Relaxed structures from a DFT study of atomic Al adsorbed on Al-terminated γ-TiAl(110)

They can include metastable forms and reference structures, such as a clean host or a free molecule. Learned potentials proposed many of the starting structures, and made any amorphous part.

A slab (Al49Ti36), relaxed in rev-vdW-DF2 with the first 48 atoms held:
85
Lattice="12.1905 0 0 -4.0635 11.2331 0 0 0 22.5" pbc="T T F"
Al 0 1.404 6
Al 4.064 1.404 6
Al 8.127 1.404 6
Al 0 4.212 6
Al 4.064 4.212 6
Al 8.127 4.212 6
Al 0 7.021 6
Al 4.064 7.021 6
Al 8.127 7.021 6
Al 0 9.829 6
Al 4.064 9.829 6
Al 8.127 9.829 6
Ti 2.032 0 7.404
Ti 6.095 0 7.404
Ti 10.159 0 7.404
Ti 2.032 2.808 7.404
Ti 6.095 2.808 7.404
Ti 10.159 2.808 7.404
Ti -2.032 5.617 7.404
Ti 2.032 5.617 7.404
Ti 6.095 5.617 7.404
Ti -2.032 8.425 7.404
Ti 2.032 8.425 7.404
Ti 6.095 8.425 7.404
Al 0 1.404 8.808
Al 4.064 1.404 8.808
Al 8.127 1.404 8.808
Al 0 4.212 8.808
Al 4.064 4.212 8.808
Al 8.127 4.212 8.808
Al 0 7.021 8.808
Al 4.064 7.021 8.808
Al 8.127 7.021 8.808
Al 0 9.829 8.808
Al 4.064 9.829 8.808
Al 8.127 9.829 8.808
Ti 2.032 0 10.212
Ti 6.095 0 10.212
Ti 10.159 0 10.212
Ti 2.032 2.808 10.212
Ti 6.095 2.808 10.212
Ti 10.159 2.808 10.212
Ti -2.032 5.617 10.212
Ti 2.032 5.617 10.212
Ti 6.095 5.617 10.212
Ti -2.032 8.425 10.212
Ti 2.032 8.425 10.212
Ti 6.095 8.425 10.212
Al 0.005 1.415 11.642
Al 4.063 1.408 11.643
Al 8.123 1.391 11.635
Al -0.017 4.202 11.628
Al 4.082 4.204 11.628
Al 8.125 4.199 11.62
Al -0.018 7.029 11.628
Al 4.08 7.031 11.628
Al 8.129 7.034 11.621
Al 0.001 9.825 11.643
Al 4.058 9.818 11.642
Al 8.132 9.841 11.636
Ti 2.032 5.616 12.88
Ti 10.158 0 13.049
Ti 6.111 2.804 13.046
Ti 10.135 2.805 13.05
Ti 6.161 5.619 13.026
Ti 10.094 5.614 13.026
Ti -2.047 8.43 13.046
Ti 6.119 8.428 13.05
Ti 2.039 0.022 13.055
Ti 2.041 2.847 13.092
Ti 2.022 8.386 13.092
Ti 2.026 11.211 13.055
Al -0.007 1.422 14.371
Al 4.08 1.415 14.379
Al 8.12 1.387 14.367
Al -0.09 4.23 14.383
Al 4.158 4.234 14.384
Al 8.123 4.2 14.366
Al -0.094 6.999 14.384
Al 4.154 7.002 14.382
Al 8.131 7.034 14.366
Al -0.016 9.818 14.379
Al 4.071 9.81 14.372
Al 8.134 9.846 14.366
Al 2.032 5.615 15.559

A slab (Al49Ti36), relaxed in rev-vdW-DF2 with the first 48 atoms held:
85
Lattice="12.1905 0 0 -4.0635 11.2331 0 0 0 22.5" pbc="T T F"
Al 0 1.404 6
Al 4.064 1.404 6
Al 8.127 1.404 6
Al 0 4.212 6
Al 4.064 4.212 6
Al 8.127 4.212 6
Al 0 7.021 6
Al 4.064 7.021 6
Al 8.127 7.021 6
Al 0 9.829 6
Al 4.064 9.829 6
Al 8.127 9.829 6
Ti 2.032 0 7.404
Ti 6.095 0 7.404
Ti 10.159 0 7.404
Ti 2.032 2.808 7.404
Ti 6.095 2.808 7.404
Ti 10.159 2.808 7.404
Ti -2.032 5.617 7.404
Ti 2.032 5.617 7.404
Ti 6.095 5.617 7.404
Ti -2.032 8.425 7.404
Ti 2.032 8.425 7.404
Ti 6.095 8.425 7.404
Al 0 1.404 8.808
Al 4.064 1.404 8.808
Al 8.127 1.404 8.808
Al 0 4.212 8.808
Al 4.064 4.212 8.808
Al 8.127 4.212 8.808
Al 0 7.021 8.808
Al 4.064 7.021 8.808
Al 8.127 7.021 8.808
Al 0 9.829 8.808
Al 4.064 9.829 8.808
Al 8.127 9.829 8.808
Ti 2.032 0 10.212
Ti 6.095 0 10.212
Ti 10.159 0 10.212
Ti 2.032 2.808 10.212
Ti 6.095 2.808 10.212
Ti 10.159 2.808 10.212
Ti -2.032 5.617 10.212
Ti 2.032 5.617 10.212
Ti 6.095 5.617 10.212
Ti -2.032 8.425 10.212
Ti 2.032 8.425 10.212
Ti 6.095 8.425 10.212
Al 0.004 1.417 11.636
Al 4.064 1.401 11.643
Al 8.122 1.392 11.641
Al 0.005 4.223 11.642
Al 4.063 4.216 11.643
Al 8.123 4.199 11.635
Al -0.016 7.01 11.628
Al 4.082 7.012 11.629
Al 8.126 7.008 11.62
Al -0.019 9.838 11.628
Al 4.08 9.838 11.629
Al 8.129 9.842 11.621
Ti 2.03 8.424 12.881
Ti 2.016 0.006 13.047
Ti 10.182 0.002 13.05
Ti 10.157 2.807 13.048
Ti 6.113 5.612 13.045
Ti 10.134 5.613 13.048
Ti -2.095 8.424 13.025
Ti 6.161 8.426 13.027
Ti 2.037 2.831 13.058
Ti 6.092 2.786 13.054
Ti 2.04 5.655 13.094
Ti 2.023 11.194 13.091
Al 0.005 1.42 14.367
Al 4.049 1.394 14.379
Al 8.134 1.384 14.372
Al -0.01 4.231 14.372
Al 4.082 4.223 14.378
Al 8.121 4.195 14.367
Al -0.092 7.038 14.383
Al 4.159 7.041 14.384
Al 8.124 7.009 14.366
Al -0.094 9.808 14.385
Al 4.154 9.809 14.383
Al 8.132 9.842 14.366
Al 2.032 8.423 15.558
